Relaxed structures: amorphous Si0.7Sc0.3O1.13N0.48 on GaN

The learned potential PET-MAD made the insulator by melting and quenching. DFT then relaxed each cell, the stacks only partly.

A cell of the glass alone (N22O52Sc14Si32), relaxed in r2SCAN:
120
Lattice="11.9465 -0.0609 -0.1956 -0.0609 11.6031 -0.2537 -0.1956 -0.2537 11.2971" pbc="T T T"
N 2.48 5.883 -0.148
O 5.273 1.49 -0.042
Sc 11.408 3.91 0.121
Si 9.617 6.809 0.086
Sc 1.457 7.693 0.108
Si 10.364 1.167 0.326
N 3.445 8.227 0.278
N 5.5 5.93 0.401
Si 0.866 11.166 0.396
N 8.704 0.792 0.548
Si 3.873 6.604 0.512
N 11.146 11.369 0.513
O 8.465 9.755 0.589
O 2.716 3.322 0.978
O 1.75 0.928 1.074
Sc 7.176 2.301 1.149
N 4.283 10.882 1.091
N 1.521 9.826 1.241
O 10.941 2.329 1.436
Si 3.262 9.526 1.365
O 9.868 7.013 1.627
Sc 9.471 10.787 1.768
Si 2.412 2.067 1.978
O 11.447 4.644 2.076
Si 5.408 5.509 2.13
N 3.873 6.188 2.237
O 1.398 7.34 2.22
O 6.394 0.947 2.323
O 5.362 3.865 2.312
Si 4.986 0.241 2.643
O 8.242 3.093 2.639
Si 11.585 3.123 2.739
N 3.855 1.603 2.847
Si 2.835 7.23 3.025
N 3.489 8.832 3.008
N 1.28 2.696 3.15
O 6.502 6.088 3.141
Sc 0.545 9.153 3.115
O 10.45 9.59 3.089
Sc 10.387 6.172 3.268
Si 4.638 2.976 3.491
N 5.268 10.76 3.665
Si 9.001 3.408 4.007
O 8.159 10.357 4.016
N 10.628 2.969 4.079
O 3.495 3.824 4.315
O 8.959 5.085 4.263
O 9.025 7.747 4.306
Si 4.486 9.361 4.299
Si 9.437 9.327 4.37
Si 1.934 3.487 4.526
O -0.114 7.311 4.473
O 5.781 2.7 4.582
O 2.532 6.892 4.599
Sc 7.437 6.578 4.725
Si 6.615 10.422 4.681
N 1.073 9.916 4.827
N 0.93 4.764 4.955
N 6.057 8.739 4.985
Si 1.09 6.394 5.136
N 8.359 2.679 5.455
O 3.609 9.486 5.687
O 10.221 9.802 5.69
Si 6.745 3.088 5.779
Sc 11.604 3.406 5.834
O 1.535 2.482 5.865
Si 2.234 10.461 5.906
N 6.269 11.151 6.139
O 6.677 4.677 6.192
N 3.173 0.29 6.389
Sc 0.044 8.963 6.41
O 0.794 6.825 6.733
Si 6.464 8.606 6.734
O 10.69 1.917 6.841
O 6.548 6.915 6.778
Si 9.093 2.158 6.937
O 7.986 9.048 6.902
Si 2.434 1.611 7.024
O 6.372 2.333 7.128
Si 6.719 0.754 7.415
O 3.531 2.804 7.408
N 1.513 10.038 7.441
O 8.402 0.767 7.51
Si 6.068 5.538 7.47
O 11.603 4.457 7.551
O 4.53 5.208 7.635
Sc 4.463 10.619 7.566
Sc 9.412 10.265 7.685
O 5.368 8.943 7.834
Si 0.678 5.735 8.005
O 8.934 3.267 8.084
O 2.124 5.095 8.118
O 10.791 8.702 8.051
Si 3.441 4.191 8.299
O 9.537 6.344 8.348
O 11.314 -0.088 8.446
N 1.642 1.22 8.515
Si 0.915 11.18 8.538
O 5.702 0.583 8.646
Sc 11.672 1.95 8.703
Si 10.601 7.386 8.93
O 6.676 5.322 8.989
Sc 8.772 4.766 9.203
O 0.19 6.718 9.241
O 8.551 10.458 9.383
Sc 4.104 1.576 9.543
O 3.8 11.08 9.607
N 3.578 3.578 9.843
O 1.011 10.698 10.104
O 10.501 1.936 10.364
O 0.785 3.497 10.366
O 10.313 7.653 10.536
O 6.237 10.54 10.673
O 10.033 5.102 10.817
Si 6.63 5.27 10.753
Si 7.844 10.647 10.792
Si 2.309 3.956 10.904
O 7.875 6.378 10.883
Si 4.786 11.189 10.913
O 7.274 3.823 11

A cell of the glass alone (N22O52Sc14Si32), relaxed in r2SCAN:
120
Lattice="11.9477 0.1327 -0.1619 0.1327 11.5383 -0.0557 -0.1619 -0.0557 11.3143" pbc="T T T"
Si 7.34 9.167 -0.078
Si 8.736 2.855 -0.016
O 11.189 5.212 0.015
Si 10.248 9.97 0.134
O 6.12 5.486 0.307
O 4.026 7.372 0.456
O 10.21 2.385 0.617
N 8.897 9.034 0.568
Sc 2.586 3.273 0.729
O 1.483 6.485 0.867
O 6.328 8.625 1.129
O 7.677 2.884 1.163
O 0.617 2.761 1.337
Sc 4.189 9.139 1.31
N 5.31 0.51 1.397
Si 10.397 5.755 1.351
N 8.811 6.425 1.424
O 2.927 11.278 1.495
N 1.693 8.987 1.623
Sc 5.836 2.513 1.683
Sc 6.825 6.667 1.707
N 11.108 7.291 1.727
N 10.873 10.405 1.676
Sc 0.862 10.94 1.72
Si 9.503 7.961 1.783
Si 11.127 2.975 1.902
Si 0.799 7.536 1.925
N 3.535 2.328 2.3
O 10.549 4.44 2.296
Si 3.888 0.646 2.386
O 3.006 4.884 3.125
Si 9.984 10.257 3.142
O 9.322 8.744 3.199
O 8.747 11.315 3.241
O 11.08 2.127 3.323
Si 2.2 9.018 3.282
N 3.874 8.833 3.442
O 6.608 5.964 3.467
Si 3.578 3.432 3.568
O 5.259 3.726 3.563
N 1.35 7.531 3.644
O 6.378 10.214 3.891
O 1.455 10.354 3.901
N 4.027 0.132 4.004
Si 4.767 10.11 4.215
Si 7.469 11.4 4.249
Sc 3.296 6.4 4.349
Si 6.006 4.902 4.46
O 10.967 10.39 4.451
N 6.665 1.426 4.556
O 9.057 2.912 4.707
O 11.673 4.162 4.678
Si 10.67 2.874 4.771
O 3.068 2.822 4.952
Si 0.824 7.292 5.319
Si 0.502 10.183 5.278
Si 7.631 2.545 5.42
O 4.944 5.697 5.416
O 6.992 4.103 5.492
O 11.439 6.533 5.564
Sc 4.576 1.384 5.654
N 1.893 5.941 5.735
O 4.572 9.622 5.746
O 8.115 10.975 5.716
Si 0.433 5.037 5.892
N 1.04 8.777 6.07
O 0.751 11.43 6.248
O 10.901 2.409 6.322
O 4.756 3.256 6.738
O 2.884 1.045 6.995
N 7.686 1.868 7.03
Si 7.382 0.167 7.067
Sc 2.799 3.13 7.124
Si 5.333 9.775 7.137
O 5.836 11.392 7.057
O 0.698 4.059 7.209
Sc 5.742 4.936 7.345
O 6.769 9.047 7.26
Si 1.488 0.392 7.592
Si 11.645 2.947 7.699
O 7.277 6.554 7.843
Sc 1.557 8.627 8.168
O 4.293 9.087 8.154
O 11.802 7.919 8.297
Si 7.552 8.082 8.298
O 9.125 8.514 8.397
O 8.149 11.186 8.387
N 0.634 1.559 8.458
O 7.336 4.132 8.461
Si 7.325 2.535 8.576
O 1.89 10.642 8.559
O 5.807 2.086 8.877
O 3.32 3.046 8.968
N 10.921 3.572 9.085
Si 10.449 7.913 9.141
N 5.099 5.622 9.245
O 9.901 6.338 9.395
O 2.429 7.424 9.72
Si 4.476 2.282 9.761
Sc 7.208 5.767 9.784
Sc 4.63 8.025 9.781
Si 10.258 4.823 9.944
N 6.849 8.055 9.895
Si 8.081 0.105 9.997
N 8.152 1.83 9.95
O 4.28 0.69 10.131
O 10.869 8.852 10.441
O 9.642 11.19 10.547
Sc 2.521 11.302 10.545
Sc 0.033 1.732 10.555
O 8.772 4.324 10.625
Si 4.716 4.823 10.691
N 4.266 9.907 10.838
N 6.94 10.8 10.751
O 2.024 1.778 10.857
O 3.068 5.075 11.045
Si 2.53 6.633 11.139
Si 5.31 11.241 11.116
O 0.54 11.37 11.134
N 4.719 3.174 11.187

A cell of the glass alone (N22O52Sc14Si32), relaxed in r2SCAN:
120
Lattice="11.6661 0.1383 -0.2608 0.1383 11.7532 0.237 -0.2608 0.237 11.5411" pbc="T T T"
O 6.964 0.403 -0.031
O 4.497 1.388 0.137
Si 4.544 3.014 0.129
O 11.121 5.2 0.196
Si 6.801 4.998 0.345
O 6.033 3.556 0.534
Si 9.863 4.072 0.528
O 8.411 4.86 0.53
Si 11.313 11.669 0.883
O 3.395 3.604 1.095
O 9.186 8.916 1.079
O 3.267 9.666 1.096
O 6.34 5.964 1.547
O 9.834 11.654 1.553
O 1.888 5.709 1.881
O 10.418 3.677 2.006
N 1.028 11.564 2.006
O 4.253 7.362 2.065
Si 2.909 4.576 2.312
Si 3.281 8.586 2.364
O 4.779 0.402 2.601
Sc 0.066 5.232 2.608
Si 5.317 6.323 2.729
O 11.008 7.26 2.719
O 1.735 8.335 2.721
Sc 9.065 9.903 2.72
Sc 3.15 11.35 2.809
N 4.359 4.984 3.22
O 1.853 3.771 3.332
O 11.318 9.894 3.271
O 7.405 11.087 3.48
Si 5.997 0.3 3.616
Si 0.369 8.234 3.595
O 3.905 9.49 3.564
Si 0.483 11.318 3.621
N 10.832 0.771 3.673
O 6.595 1.796 4.05
O 6.126 6.956 3.969
Sc 10.841 2.91 4.163
O 10.881 4.97 4.195
N 8.489 8.603 4.351
O 3.784 2.63 4.514
N 1.951 11.289 4.498
Si 4.435 4.152 4.715
Sc 10.24 6.732 4.828
Si 2.266 3.278 4.891
Si 7.273 7.577 4.996
Si 10.505 0.31 5.232
N 0.481 7.636 5.162
O 5.576 11.354 5.257
N 0.945 2.494 5.404
Si 6.758 2.625 5.424
O 5.924 4.065 5.371
Sc 7.627 10.225 5.435
O 8.113 6.291 5.625
Sc 4.256 9.156 5.616
N 3.094 4.607 5.711
O 9.127 11.551 5.74
O 8.24 3.161 5.831
O 3.341 7.197 5.858
O 10.434 1.727 6.099
N 6.307 8.53 6.096
Si 1.734 7.827 6.233
Si 1.732 10.888 6.164
O 0.087 10.946 6.385
N 2.316 9.352 6.485
Sc 4.571 0.477 6.758
N 6.425 1.654 6.782
O 10.668 6.212 6.797
Si 3.157 5.842 6.866
Sc 8.58 1.198 7.005
Sc 7.747 4.902 7.043
Sc 0.674 2.12 7.313
N 2.544 11.917 7.3
O 3.789 2.443 7.426
O 4.792 10.187 7.432
N 1.652 6.58 7.54
Si 6.189 9.353 7.641
N 7.457 10.475 7.678
O 0.809 4.011 7.801
O 9.633 8.87 7.817
Si 0.3 5.504 7.868
N 4.132 5.836 8.233
Si 6.434 2.181 8.425
O 6.182 3.875 8.37
O 9.108 4.358 8.365
O 7.671 6.537 8.423
O 9.788 11.502 8.381
Sc 9.651 7.051 8.458
Si 8.868 10.103 8.503
O 10.528 2.157 8.649
O 0.583 11.897 8.842
O 5.954 8.363 8.913
Si 2.188 11.753 8.945
N 7.991 1.901 9.021
Si 3.748 2.295 9
Si 10.729 0.566 9.061
O 11.305 5.84 9.116
N 5.193 1.295 9.239
Si 5.031 4.816 9.206
Si 9.25 3.061 9.301
O 2.428 1.437 9.438
Sc 2.784 7.026 9.615
Si 6.736 7.142 9.631
N 4.008 3.681 10.011
O 2.467 10.574 10.006
O 8.692 9.931 10.113
N 5.91 5.794 10.342
N 10.195 7.713 10.448
Si 11.395 6.574 10.614
O 3.725 8.401 10.562
O 1.296 6.818 10.843
Si 5.261 0.622 10.86
O 7.571 7.722 10.875
N 10.675 12.025 10.866
N 9.417 3.067 10.969
Si 3.529 9.9 11.049
Si 8.931 8.625 11.106
O 4.816 10.869 11.074
Sc 8.527 1.102 11.214

A cell of the glass alone (N22O52Sc14Si32), relaxed in r2SCAN:
120
Lattice="11.4329 0.0126 -0.0177 0.0126 11.9338 0.1213 -0.0177 0.1213 11.593" pbc="T T T"
Sc 8.174 2.06 0.14
O 2.108 10.32 0.218
Si 5.056 8.498 0.591
Si 2.938 11.659 0.598
Si 5.628 4.229 0.658
N 6.767 8.812 0.746
O 7.357 4.142 0.995
N 5.016 2.649 1.095
O 2.798 4.795 1.137
N 1.987 0.913 1.247
O 9.806 1.673 1.25
O 0.435 8.578 1.296
Sc 2.874 2.706 1.418
O 9.36 8.997 1.562
N 5.495 5.544 1.709
O 8.108 6.709 1.726
O 4.035 7.988 1.662
O 4.054 11.1 1.694
Sc 0.099 0.632 1.84
Si 7.954 8.329 1.871
O 7.302 1.511 2.075
Si 7.132 5.486 2.075
Sc 3.649 6.156 2.355
Si 10.786 9.205 2.354
O 11.038 10.796 2.408
Si 5.792 1.927 2.461
Sc 9.026 1.759 3.129
O 7.508 8.776 3.345
Si 4.156 11.234 3.316
N 4.795 0.874 3.43
N 5.691 3.111 3.745
O 7.382 5.244 3.662
N 0.034 1.702 3.818
O 2.813 2.632 3.786
O 5.2 10.063 3.775
N 10.665 8.602 3.943
O 2.984 5.768 4.128
O 2.721 11.228 4.12
O 9.273 0.195 4.321
Si 4.353 2.236 4.407
Si 6.368 9.125 4.444
Si 1.252 2.672 4.482
Si 7.006 3.901 4.481
N 8.454 3.06 4.633
O 0.902 4.237 4.57
Si 10.711 0.73 5.055
O 1.674 9.091 5.139
Sc 9.568 10.117 5.072
Si 1.864 5.41 5.213
N 5.802 7.67 5.155
Si 0.326 8.169 5.18
Si 1.636 10.725 5.257
O 0.814 6.644 5.426
N 0.033 11.18 5.362
O 7.248 9.957 5.533
O 1.661 2.23 6.032
O 6.436 4.251 6.033
N 4.407 2.404 6.111
Si 8.837 2.585 6.212
Si 4.617 8.1 6.236
O 4.053 9.594 6.238
N 10.224 1.648 6.423
O 3.445 7.033 6.506
O 10.926 8.706 6.513
O 7.333 1.862 6.703
N 2.607 4.668 6.702
O 2.245 11.226 6.741
Si 5.944 2.786 6.865
Si 2.921 2.929 6.934
Sc 6.656 6.42 6.861
O 9.11 10.258 7.194
O 8.861 3.804 7.323
Si 3.138 10.144 7.484
Si 3.398 5.869 7.641
Sc 7.174 9.865 7.572
O 8.104 7.463 7.666
O 5.494 8.025 7.676
Si 10.426 9.554 7.819
Sc 0.379 2.087 7.882
O 4.971 5.407 7.939
O 0.068 3.954 8.23
O 2.33 8.881 8.197
O 0.555 6.731 8.308
N 2.629 2.327 8.425
O 6.665 11.581 8.378
N 5.77 2.904 8.521
O 11.361 10.683 8.473
O 4.189 10.443 8.648
Si 8.691 4.354 8.838
O 7.222 5.181 8.797
Sc 7.788 1.15 8.891
Si 11.41 5.35 9.014
Si 9.04 7.227 9.002
O 10.048 8.495 8.994
Si 5.757 4.481 9.092
N 9.728 5.677 9.11
Si 1.668 7.62 9.065
N 3.04 6.584 9.184
Sc 4.393 8.476 9.398
O 9.532 0.359 9.535
O 6.656 9.37 9.603
N 0.733 0.965 9.696
Si 11.033 11.661 9.795
Si 2.305 1.566 9.903
O 8.574 3.127 9.882
Sc 5.528 11.252 10.062
O 0.782 5.246 10.418
O 8.195 7.379 10.4
Sc 4.97 2.185 10.505
O 1.258 8.336 10.456
N 3.603 0.543 10.6
N 5.114 4.456 10.63
N 6.684 1.056 10.656
Sc 2.655 4.934 10.757
Si 6.945 8.279 10.758
O 2.599 2.907 10.939
O 5.47 7.461 10.872
O 11.108 10.551 11.016
O 4.485 9.684 11.092
Si 0.834 9.502 11.538

A cell of the glass alone (N22O52Sc14Si32), relaxed in r2SCAN:
120
Lattice="11.7368 0.0227 -0.0174 0.0227 11.6638 -0.1295 -0.0174 -0.1295 11.4605" pbc="T T T"
Si 10.929 6.862 0.097
O 9.633 7.903 0.23
O 1.323 3.206 0.346
N 9.984 1.047 0.366
N 3.581 1.772 0.595
O 4.203 7.657 0.647
Sc 1.26 10.769 0.628
N 7.828 5.956 0.673
Si 7.998 7.643 0.716
Si 10.31 11.035 0.838
Sc 5.551 2.86 0.909
N 8.405 3.267 0.882
O 5.165 10.121 0.928
O 6.294 0.927 1.028
O 8.766 10.559 1.138
O 2.604 9.501 1.256
Si 9.699 2.276 1.521
O 11.283 6.172 1.477
Si 4.112 8.983 1.518
Si 7.752 4.677 1.795
Si 5.739 11.367 1.777
Si 0.972 3.263 1.976
N 11.478 10.628 1.974
O 7.848 8.417 2.189
Si 3.41 1.672 2.281
N 10.976 3.242 2.263
N 6.213 4.268 2.349
O 1.538 4.73 2.427
Si 8.112 9.992 2.534
Si 0.585 6.025 2.745
O 4.09 0.081 2.75
O 9.209 1.38 2.83
N 1.86 1.998 2.849
O 4.696 2.435 2.923
O 8.849 4.931 2.968
O 1.302 7.409 3.02
N 6.727 10.889 3.031
O 4.22 9.157 3.176
Sc 0.309 9.103 3.412
Si 10.23 4.289 3.461
O 10.418 8.016 3.748
O 9.166 10.504 3.717
Si 5.689 3.549 3.807
Si 3.627 10.529 3.759
O 11.315 5.42 3.878
Si 9.702 0.385 4.003
O 2.046 10.704 3.98
O 7.055 2.713 4.381
O 11.225 0.565 4.483
Sc 1.317 0.922 4.606
N 9.749 3.684 5.032
N 4.854 4.016 5.122
Sc 6.757 11.267 5.079
O 4.323 11.002 5.181
N 8.754 0.975 5.328
Si 8.362 2.68 5.31
Si 10.511 7.909 5.335
O 0.18 8.73 5.579
O 6.723 9.49 5.644
O 0.461 4.324 6.08
Si 10.609 4.695 6.173
O 9.239 8.547 6.177
N 10.255 6.385 6.305
N 2.26 0.734 6.639
O 10.383 10.836 6.641
Si 4.505 3.905 6.696
Si 3.515 11.24 6.672
Si 9.294 0.3 6.828
O 7.986 2.974 6.922
Si 6.444 8.607 6.937
N 7.203 7.037 6.988
O 2.944 4.107 7.087
Si 8.914 7.244 7.104
O 4.835 8.357 7.079
Sc 0.392 10.004 7.165
O 7.71 -0.063 7.261
O 2.806 9.859 7.33
Si 1.381 4.191 7.43
O 5 2.583 7.647
O 9.988 1.478 7.749
O 10.132 4.187 7.697
O 5.41 4.977 7.662
O 4.7 11.566 7.668
O 0.887 2.727 8.007
Si 1.574 1.284 8.121
Si 9.24 2.888 8.065
Si 6.44 6.112 8.207
Si 3.726 8.731 8.213
O 1.001 5.364 8.417
N 11.459 8.784 8.512
N 6.94 9.38 8.453
O 0.559 0.124 8.582
Sc 6.604 3.38 8.663
O 9.264 7.333 8.679
Si 7.415 11.017 8.653
Sc 11.342 6.663 8.789
O 2.795 7.595 8.803
O 7.48 5.166 9.022
Sc 4.679 1.297 9.222
O 5.702 7.038 9.286
O 2.605 1.645 9.5
N 8.513 2.759 9.542
N 8.83 11.179 9.534
O 6.425 0.367 9.609
O 4.554 9.231 9.617
Si 6.098 8.55 9.791
Sc 10.731 0.343 9.894
Sc 9.086 9.076 9.913
Si 0.269 9.063 10.063
O 1.765 9.679 10.28
O 5.758 2.769 10.358
O 10.455 5.586 10.472
Sc 8.705 4.633 10.637
N 0.447 7.508 10.802
Sc 2.665 7.891 10.778
N 10.944 10.189 10.836
Sc 7.903 1.217 10.912
N 7.282 8.477 10.952
O 0.994 0.664 11.212
Si 2.119 1.8 11.161

A cell of the glass alone (N22O52Sc14Si32), relaxed in r2SCAN:
120
Lattice="11.43 0.1061 -0.1498 0.1061 11.8848 -0.2103 -0.1498 -0.2103 11.669" pbc="T T T"
Si 9.824 7.803 -0.233
Si 6.757 0.154 -0.053
O 8.756 4.359 -0.142
Sc 7.43 9.018 -0.092
N 2.62 1.793 0.079
Si 3.787 5.428 0.064
N 5.263 0.902 0.164
O 4.49 6.892 0.257
O 8.401 7.157 0.283
Si 2.641 10.022 0.326
Sc 4.385 2.678 0.57
Sc 10.27 2.836 0.606
Sc 1.377 7.313 0.825
O 7.22 10.964 0.922
N 10.859 7.626 1.092
O 1.952 11.265 1.083
Si 1.829 1.019 1.359
Si 4.649 7.896 1.518
O 3.947 4.707 1.603
Sc 8.84 5.556 1.594
O 6.068 8.655 1.597
N 3.338 9.018 1.596
N 0.272 1.643 1.74
O 7.105 4.86 2.002
O 5.56 2.637 2.27
O 9.749 3.808 2.259
O 1.142 4.066 2.63
O 4.415 11.272 2.557
N 2.626 1.703 2.778
Si 10.911 7.747 2.802
Sc 6.34 10.491 2.795
O 4.271 6.971 2.858
Si 1.103 2.462 3.008
Si 6.464 3.784 2.977
Si 4.109 5.343 3.095
N 1.076 6.89 3.065
Si 3.609 9.939 3.103
N 9.449 6.966 3.337
Sc 4.515 1.35 3.488
O 11.152 9.222 3.484
Si 1.175 5.315 3.633
O 6.568 0.363 3.917
O 7.527 2.951 3.899
N 5.402 4.732 3.935
Sc 9.83 2.956 4.083
O 2.804 5.295 4.089
O 4.92 9.497 4.078
N 2.437 9.642 4.251
O 9.122 1.169 4.525
O 0.424 2.325 4.49
Si 8.367 7.325 4.525
Si 0.761 9.926 4.614
O 0.54 11.498 4.596
Si 7.564 1.425 4.668
Sc 2.781 7.439 4.696
O 0.082 4.993 4.769
O 7.464 6.005 5.046
O 4.762 2.314 5.118
N 7.934 8.69 5.276
Si 5.891 5.418 5.401
O 4.734 6.582 5.691
O 9.574 4.017 5.808
Sc 1.014 0.963 5.991
O 1.411 6.912 5.963
Sc 4.094 10.138 5.992
Si 10.967 4.855 6.125
O 7.038 1.742 6.163
O 0.644 9.402 6.159
Si 5.685 2.663 6.415
O 3.058 0.23 6.659
N 6.162 4.33 6.662
N 3.162 8.482 6.787
Si 7.295 8.563 6.833
O 5.601 8.734 6.775
O 0.64 3.701 6.958
Sc 8.318 5.257 7.046
Si 1.435 8.209 6.954
N 10.381 6.068 7.122
Si 4.521 7.497 7.123
O 5.36 11.392 7.414
O -0.034 0.823 7.595
N 7.532 7.094 7.685
Si 4.11 0.777 7.85
N 4.813 2.292 7.809
O 2.968 4.699 7.785
O 7.582 9.884 7.753
Si 1.605 4.043 8.206
N 4.879 6.545 8.433
O 0.918 8.151 8.449
Si 6.711 11.073 8.374
O 7.604 0.459 8.575
Sc 4.748 4.386 8.576
Si 10.533 5.992 8.799
O 10.588 10.768 8.833
Si 10.973 0.392 8.898
O 9.266 4.866 9.019
Si 6.451 6.836 8.999
O 0.578 5.036 9.201
N 3.476 0.529 9.425
O 7.647 2.894 9.453
O 9.863 1.439 9.614
N 1.789 3.005 9.554
O 6.818 5.296 9.632
Sc 11.237 9.121 9.65
Si 8.251 1.407 9.674
O 0.832 0.436 10.035
Si 8.092 4.346 10.045
N 10.468 7.11 10.022
N 6.115 10.948 9.974
Si 2.128 1.402 10.123
O 6.466 7.996 10.087
Si 4.503 11.577 10.415
Si 1.095 4.203 10.666
O 4.399 4.119 10.817
O 3.613 10.314 10.956
O 9.259 9.14 11.104
O 7.897 0.902 11.217
O 11.251 3.827 11.289
O 1.355 8.861 11.325
N 2.001 5.386 11.463
